Relaxed surfaces of PaS2 (P-3m1)

Miller indices refer to the conventional cell with roughly a = 4.0 Å, c = 5.9 Å. A slab's termination, or an adsorbate's site, needn't be the most stable one. Unless it was free, the lattice is the bulk crystal's, which may come from another functional.

A (0001) slab (3 Pa and 6 S atoms, net moment 3 μB), relaxed in r2SCAN+rVV10:
9
Lattice="4.1099 0 0 -2.0549 3.5593 0 0 0 29.855" pbc="T T F"
S 2.055 1.186 7.732
Pa 0 0 9.115
S 0 2.373 10.494
S 2.055 1.186 13.549
Pa 0 0 14.928
S 0 2.373 16.306
S 2.055 1.186 19.361
Pa 0 0 20.74
S 0 2.373 22.123
